Relaxed structures: CdAlSbS

In CdAlSbS, every Cd atom was replaced by Ca, Mn, Zn or Hg. Each began in the structure of CdAlSbS, and the atoms and the lattice relaxed within its symmetry.

CdAlSbS (R3m), relaxed in PBEsol (Quantum ESPRESSO):
{"group": "R3m", "cell": {"a": 4.258, "c": 20.496}, "sites": [["Al", "3a", 0, 0, 0.5117], ["Cd", "3a", 0, 0, 0.9996], ["S", "3a", 0, 0, 0.6235], ["Sb", "3a", 0, 0, 0.134]]}

CaAlSbS (R3m), relaxed in PBEsol (Quantum ESPRESSO):
{"group": "R3m", "cell": {"a": 4.394, "c": 21.446}, "sites": [["Al", "3a", 0, 0, 0.5134], ["Ca", "3a", 0, 0, 0.9943], ["S", "3a", 0, 0, 0.622], ["Sb", "3a", 0, 0, 0.1391]]}

MnAlSbS (R3m), spin-polarized, not the ground state, relaxed in PBEsol (Quantum ESPRESSO):
{"group": "R3m", "cell": {"a": 4.17, "c": 19.693}, "sites": [["Al", "3a", 0, 0, 0.5142], ["Mn", "3a", 0, 0, 0.9931], ["S", "3a", 0, 0, 0.6315], ["Sb", "3a", 0, 0, 0.13]]}

ZnAlSbS (R3m), relaxed in PBEsol (Quantum ESPRESSO):
{"group": "R3m", "cell": {"a": 4.117, "c": 19.764}, "sites": [["Al", "3a", 0, 0, 0.4874], ["S", "3a", 0, 0, 0.371], ["Sb", "3a", 0, 0, 0.8711], ["Zn", "3a", 0, 0, 0.0017]]}

HgAlSbS (R3m), relaxed in PBEsol (Quantum ESPRESSO):
{"group": "R3m", "cell": {"a": 4.286, "c": 20.524}, "sites": [["Al", "3a", 0, 0, 0.5109], ["Hg", "3a", 0, 0, 0.0023], ["S", "3a", 0, 0, 0.6212], ["Sb", "3a", 0, 0, 0.1343]]}

ZnAlSbS (R3m), held on the lattice of CdAlSbS, relaxed in r2SCAN (VASP):
{"group": "R3m", "cell": {"a": 4.289, "c": 20.656}, "sites": [["Al", "3a", 0, 0, 0.5122], ["S", "3a", 0, 0, 0.6256], ["Sb", "3a", 0, 0, 0.1303], ["Zn", "3a", 0, 0, 0.0006]]}

ZnAlSbS (R3m), held on the lattice of CdAlSbS, relaxed in PBEsol (Quantum ESPRESSO):
{"group": "R3m", "cell": {"a": 4.259, "c": 20.491}, "sites": [["Al", "3a", 0, 0, 0.5122], ["S", "3a", 0, 0, 0.6268], ["Sb", "3a", 0, 0, 0.1299], ["Zn", "3a", 0, 0, 0.9999]]}
